Relaxed point defects in ScTaCo2Sb2 (I-42d)

Each is one defect in a periodic cell, named by the atoms that it adds and removes. Nearby atoms may have rearranged, and its site needn't be the most stable one. Unless it was free, the lattice is the bulk crystal's, which may come from another functional.

Fe in place of one Co atom (Co19FeSb20Sc10Ta10, charge +1, atomic moments summing to 1.9 μB), loosely relaxed in r2SCAN:
60
Lattice="8.9541 2.9847 -5.9705 -2.9847 8.9541 -5.9705 8.9541 2.9847 5.9705" pbc="T T T"
Sc 5.971 8.947 -8.958
Sb 5.966 11.931 -8.985
Ta 8.999 11.888 -8.903
Co 4.48 7.342 -7.469
Co 7.471 10.562 -7.459
Co 10.46 13.303 -7.458
Ta 5.968 5.971 -5.975
Sb 8.946 5.976 -5.951
Sb 0.008 8.943 -6.014
Sc 2.995 8.951 -5.979
Sb 5.971 8.953 -6.003
Sc 8.953 8.958 -5.976
Ta 5.974 11.935 -5.969
Ta 11.95 11.943 -5.972
Sb 2.991 5.971 -5.945
Sb 8.957 11.946 -5.925
Co 4.598 4.478 -4.485
Fe 10.57 4.484 -4.481
Co 1.38 7.455 -4.478
Co 7.339 7.464 -4.479
Co 4.6 10.445 -4.483
Co 10.57 10.447 -4.48
Co 13.315 13.425 -4.482
Sb 2.983 2.983 -3.039
Ta 5.968 2.982 -2.99
Sb -0.003 5.957 -2.967
Sc 2.984 5.972 -2.993
Sb 5.958 5.968 -2.959
Sc 8.906 6.001 -2.958
Sb 3.003 8.96 -3.024
Ta 5.976 8.952 -2.989
Sb 8.962 8.959 -3.024
Ta 11.943 8.962 -2.991
Sb 14.926 8.954 -3.022
Sb 5.977 11.937 -2.964
Sc 8.962 11.935 -2.991
Sb 11.945 11.939 -2.959
Sb 11.955 5.976 -2.946
Co 4.483 1.62 -1.503
Co 1.498 4.364 -1.508
Co 7.461 4.352 -1.496
Co 4.479 7.58 -1.496
Co 10.45 7.585 -1.494
Co 16.414 7.58 -1.501
Co 7.467 10.317 -1.498
Ta 3.024 3.037 -0.065
Sb 5.984 2.979 0.033
Sb 2.981 5.987 -0.035
Sc 5.968 5.958 -0.005
Sb 8.957 5.963 -0.032
Sc 11.942 5.972 0.001
Sb 14.925 5.972 -0.029
Sb 5.977 8.94 0.027
Ta 8.96 8.94 -0.009
Sc 5.938 11.895 -0.037
Co 4.363 4.48 1.481
Co 10.328 4.476 1.489
Co 7.585 7.457 1.485
Sc 5.989 2.988 2.988
Ta 8.954 5.965 2.975

Fe in place of one Co atom (Co19FeSb20Sc10Ta10, charge +3, atomic moments summing to 3.7 μB), relaxed in r2SCAN:
60
Lattice="8.9541 2.9847 -5.9705 -2.9847 8.9541 -5.9705 8.9541 2.9847 5.9705" pbc="T T T"
Sc 5.97 8.95 -8.954
Sb 5.963 11.933 -8.984
Ta 9.003 11.886 -8.906
Co 4.478 7.346 -7.468
Co 7.469 10.567 -7.466
Co 10.457 13.303 -7.462
Ta 5.961 5.97 -5.975
Sb 0.018 8.945 -6.016
Sc 2.996 8.949 -5.979
Sb 5.97 8.953 -6.005
Sc 8.951 8.957 -5.98
Ta 5.973 11.934 -5.964
Ta 11.947 11.94 -5.972
Sb 2.991 5.97 -5.944
Sb 8.948 5.969 -5.949
Sb 8.96 11.936 -5.925
Co 4.592 4.483 -4.484
Fe 10.558 4.474 -4.485
Co 1.38 7.454 -4.475
Co 7.339 7.464 -4.483
Co 4.602 10.45 -4.475
Co 10.573 10.455 -4.475
Co 13.307 13.428 -4.488
Sb 2.982 2.982 -3.039
Ta 5.966 2.984 -2.989
Sb 0.006 5.954 -2.961
Sc 2.981 5.963 -2.992
Sb 5.964 5.963 -2.961
Sc 8.906 6.011 -2.951
Sb 11.958 5.974 -2.953
Ta 5.986 8.949 -2.991
Sb 3.007 8.961 -3.026
Sb 8.966 8.964 -3.024
Ta 11.947 8.961 -2.989
Sb 14.928 8.963 -3.019
Sb 5.989 11.939 -2.962
Sc 8.962 11.94 -2.989
Sb 11.956 11.938 -2.954
Co 4.484 1.625 -1.507
Co 1.499 4.359 -1.501
Co 7.459 4.356 -1.49
Co 4.475 7.584 -1.503
Co 10.446 7.586 -1.5
Co 16.409 7.581 -1.507
Co 7.465 10.318 -1.496
Ta 3.027 3.035 -0.066
Sb 5.985 2.969 0.035
Sb 2.982 5.986 -0.034
Sc 5.969 5.955 -0.003
Sb 8.959 5.965 -0.029
Sc 11.94 5.972 -0.003
Sb 14.914 5.974 -0.029
Sb 5.977 8.931 0.035
Ta 8.965 8.942 -0.006
Sc 5.917 11.886 -0.041
Co 4.361 4.483 1.478
Co 10.329 4.474 1.483
Co 7.586 7.464 1.485
Sc 5.985 2.994 2.989
Ta 8.961 5.966 2.972

Fe in place of one Co atom (Co19FeSb20Sc10Ta10, atomic moments summing to 1 μB), loosely relaxed in r2SCAN:
60
Lattice="8.9541 2.9847 -5.9705 -2.9847 8.9541 -5.9705 8.9541 2.9847 5.9705" pbc="T T T"
Sc 5.973 8.95 -8.96
Sb 5.964 11.93 -8.982
Ta 8.965 11.918 -8.948
Co 4.481 7.341 -7.471
Co 7.462 10.558 -7.457
Co 10.464 13.311 -7.456
Ta 5.973 5.969 -5.977
Sb 0.007 8.951 -6.008
Sc 2.986 8.951 -5.976
Sb 5.968 8.953 -6.006
Sc 8.953 8.952 -5.977
Ta 5.971 11.936 -5.975
Ta 11.947 11.939 -5.972
Sb 2.992 5.965 -5.948
Sb 8.956 5.973 -5.946
Sb 8.96 11.938 -5.942
Co 4.599 4.476 -4.484
Co 1.381 7.451 -4.489
Co 7.338 7.464 -4.48
Co 4.601 10.445 -4.482
Co 10.571 10.446 -4.482
Co 13.318 13.428 -4.483
Fe 10.572 4.492 -4.445
Sb 2.989 2.984 -3.022
Ta 5.969 2.983 -2.99
Sb 0.002 5.967 -2.964
Sc 2.984 5.968 -2.992
Sb 5.96 5.97 -2.958
Sc 8.916 5.986 -2.989
Sb 2.988 8.953 -3.021
Ta 5.97 8.953 -2.988
Sb 8.959 8.956 -3.026
Ta 11.944 8.96 -2.992
Sb 14.93 8.954 -3.021
Sb 5.976 11.938 -2.962
Sc 8.96 11.938 -2.99
Sb 11.944 11.94 -2.958
Sb 11.975 5.981 -2.944
Co 4.484 1.607 -1.503
Co 1.493 4.361 -1.505
Co 7.458 4.357 -1.496
Co 4.479 7.579 -1.496
Co 10.45 7.578 -1.502
Co 16.421 7.58 -1.498
Co 7.468 10.321 -1.502
Ta 2.985 2.994 -0.017
Sb 5.97 2.983 0.027
Sb 2.985 5.971 -0.036
Sc 5.971 5.966 -0.004
Sb 8.956 5.966 -0.037
Sc 11.945 5.965 0
Sb 14.93 5.97 -0.034
Ta 8.962 8.947 -0.011
Sb 5.976 8.95 0.024
Sc 5.979 11.927 -0.021
Co 4.367 4.486 1.49
Co 10.33 4.475 1.487
Co 7.586 7.46 1.485
Sc 5.984 2.986 2.983
Ta 8.958 5.969 2.978

Fe in place of one Co atom (Co19FeSb20Sc10Ta10, charge +2, atomic moments summing to 2.8 μB), relaxed in r2SCAN:
60
Lattice="8.9541 2.9847 -5.9705 -2.9847 8.9541 -5.9705 8.9541 2.9847 5.9705" pbc="T T T"
Sc 5.971 8.951 -8.956
Sb 5.965 11.931 -8.982
Ta 9.002 11.887 -8.898
Co 4.477 7.345 -7.47
Co 7.473 10.562 -7.461
Co 10.458 13.301 -7.462
Ta 5.957 5.968 -5.977
Sb 8.947 5.972 -5.951
Sb 0.02 8.946 -6.013
Sc 3.001 8.951 -5.977
Sb 5.975 8.952 -6.003
Sc 8.956 8.96 -5.977
Ta 5.979 11.933 -5.966
Ta 11.95 11.94 -5.976
Sb 2.987 5.97 -5.947
Sb 8.961 11.944 -5.925
Co 4.591 4.48 -4.486
Fe 10.558 4.476 -4.484
Co 1.38 7.455 -4.477
Co 7.34 7.461 -4.482
Co 4.606 10.448 -4.477
Co 10.573 10.45 -4.478
Co 13.31 13.429 -4.485
Sb 2.984 2.984 -3.04
Ta 5.966 2.985 -2.99
Sb 0 5.955 -2.966
Sc 2.982 5.971 -2.992
Sb 5.957 5.966 -2.962
Sc 8.903 6.014 -2.953
Ta 5.985 8.949 -2.983
Sb 3.006 8.958 -3.025
Sb 8.962 8.965 -3.024
Ta 11.943 8.96 -2.992
Sb 14.926 8.96 -3.021
Sb 5.987 11.938 -2.962
Sc 8.963 11.938 -2.99
Sb 11.948 11.939 -2.958
Sb 11.955 5.975 -2.949
Co 4.484 1.625 -1.506
Co 1.498 4.358 -1.504
Co 7.461 4.356 -1.492
Co 4.482 7.58 -1.496
Co 10.446 7.583 -1.499
Co 16.411 7.579 -1.506
Co 7.466 10.323 -1.493
Ta 3.027 3.037 -0.066
Sb 5.988 2.973 0.036
Sb 2.983 5.987 -0.034
Sc 5.968 5.958 -0.006
Sb 8.959 5.965 -0.03
Sc 11.939 5.973 -0.005
Sb 14.914 5.972 -0.027
Sb 5.977 8.936 0.03
Ta 8.959 8.94 -0.007
Sc 5.918 11.888 -0.038
Co 4.363 4.477 1.481
Co 10.329 4.475 1.486
Co 7.585 7.457 1.485
Sc 5.986 2.988 2.988
Ta 8.958 5.965 2.97

Fe in place of one Co atom (Co47FeSb48Sc24Ta24, charge -1), relaxed in r2SCAN:
144
Lattice="-8.9541 -8.9541 -5.9705 8.9541 -8.9541 -5.9705 5.9694 -5.9694 11.941" pbc="T T T"
Fe 1.628 -16.415 -10.448
Sb 0.007 -17.9 -8.995
Sc 0.009 -14.928 -8.959
Sb -2.98 -14.924 -8.923
Sb 2.981 -14.924 -8.926
Co 1.482 -19.284 -7.456
Co -4.476 -13.309 -7.464
Co 1.492 -13.298 -7.453
Sc -2.983 -14.923 -5.971
Sb 0 -14.922 -6.004
Sc 2.986 -14.923 -5.977
Ta -5.966 -11.933 -5.97
Ta -0.001 -11.937 -5.968
Ta 5.97 -11.939 -5.971
Sc -2.993 -8.954 -5.969
Sc 2.987 -8.954 -5.97
Sc -8.945 -8.95 -5.966
Sb 2.987 -17.909 -5.949
Sb -2.985 -11.938 -5.937
Sb 2.985 -11.937 -5.937
Co 4.598 -19.401 -4.478
Co 1.37 -16.415 -4.478
Co -1.37 -13.431 -4.475
Co 4.598 -13.43 -4.477
Co -4.59 -10.457 -4.485
Co 7.332 -10.452 -4.476
Co 1.37 -10.444 -4.474
Co -1.368 -7.461 -4.478
Co 4.6 -7.461 -4.478
Sc 2.985 -17.908 -2.991
Sb 5.97 -17.91 -2.954
Ta 0.001 -14.923 -2.987
Sb 2.984 -14.923 -3.02
Ta 5.969 -14.923 -2.987
Sb -5.969 -11.931 -2.953
Sc -2.986 -11.936 -2.985
Sc 2.985 -11.938 -2.984
Sb 5.968 -11.939 -2.954
Sc 8.954 -11.93 -2.984
Sb -2.99 -8.955 -3.015
Ta -0.004 -8.953 -2.983
Sb 2.987 -8.953 -3.017
Ta 5.977 -8.954 -2.985
Ta -5.976 -8.94 -3.001
Sc -2.991 -5.968 -2.986
Sb -0.001 -5.969 -2.954
Sc 2.988 -5.969 -2.986
Sb -0.001 -11.938 -2.95
Co 4.471 -22.263 -1.5
Co -1.492 -16.294 -1.493
Co 4.476 -16.293 -1.495
Co 1.492 -13.553 -1.491
Co 7.459 -13.554 -1.492
Co -1.49 -10.325 -1.489
Co 4.476 -10.325 -1.491
Co -4.466 -7.575 -1.484
Co 1.492 -7.583 -1.493
Co 7.456 -7.585 -1.486
Co -1.491 -4.355 -1.493
Ta 2.994 -20.892 -0.001
Sb 5.977 -20.903 0.038
Sb 2.985 -17.909 -0.034
Sc 5.969 -17.916 -0.001
Sb -0.001 -14.923 0.034
Ta 2.985 -14.925 0
Sb 5.969 -14.927 0.031
Ta 8.953 -14.928 -0.001
Sb -2.985 -11.939 -0.028
Sc 0 -11.938 0.008
Sb 2.984 -11.939 -0.031
Sc 5.969 -11.94 0
Sb 8.954 -11.941 -0.034
Ta -2.987 -8.952 0
Sb 0 -8.953 0.034
Ta 2.986 -8.952 0
Sb 5.969 -8.955 0.032
Ta 8.956 -8.956 -0.009
Sb -2.986 -5.969 -0.034
Sc 0 -5.966 0
Sb 2.985 -5.967 -0.033
Sb 0 -2.982 0.033
Co 4.349 -19.394 1.491
Co 1.614 -16.415 1.49
Co 7.583 -16.415 1.492
Co -1.613 -13.432 1.493
Co 4.356 -13.433 1.491
Co 10.323 -13.434 1.492
Co 1.616 -10.443 1.492
Co 7.582 -10.448 1.492
Co -1.612 -7.459 1.493
Co 4.355 -7.46 1.493
Co 1.614 -4.477 1.492
Ta 2.985 -17.908 2.985
Sb 5.969 -17.91 2.954
Ta 8.956 -17.916 2.985
Sc 0.002 -14.924 2.993
Sb 2.983 -14.924 3.02
Sc 5.969 -14.926 2.985
Sb 8.954 -14.927 3.017
Sc 11.938 -14.925 2.985
Ta -2.984 -11.938 2.994
Sb 0.001 -11.937 2.964
Ta 2.983 -11.941 2.987
Sb 5.969 -11.94 2.952
Ta 8.954 -11.94 2.983
Sb 11.937 -11.939 2.95
Sc -0.002 -8.955 2.988
Sb 2.984 -8.953 3.017
Sc 5.97 -8.953 2.984
Sb 8.954 -8.955 3.014
Sb 0 -5.966 2.954
Ta 2.986 -5.963 2.984
Sb 5.97 -5.968 2.953
Co 4.477 -16.537 4.479
Co 10.446 -16.537 4.479
Co 1.504 -13.316 4.469
Co 7.462 -13.309 4.477
Co -1.503 -10.562 4.47
Co 4.479 -10.567 4.475
Co 10.445 -10.567 4.475
Co 1.494 -7.337 4.475
Co 4.479 -4.601 4.48
Sb -0.004 -14.923 5.942
Sb 5.968 -14.923 5.939
Sb 11.943 -14.924 5.939
Sb 0.001 -8.962 5.938
Sb 5.968 -8.955 5.938
Ta -0.008 -11.953 5.987
Sb 2.98 -11.938 6.001
Ta 5.966 -11.939 5.969
Sb 8.957 -11.94 6.001
Sc 2.983 -8.955 5.972
Sc 8.955 -8.955 5.969
Sb 2.985 -5.97 6.003
Ta 5.971 -5.97 5.974
Sc 2.982 -2.983 5.968
Co 1.38 -10.436 7.47
Co 7.34 -10.449 7.46
Co 4.599 -7.462 7.462
Sb 2.984 -8.955 8.923
Sb 8.955 -8.955 8.921
Ta 5.969 -8.955 8.955
Sb 5.971 -5.972 8.991
Co 7.462 -7.595 10.44
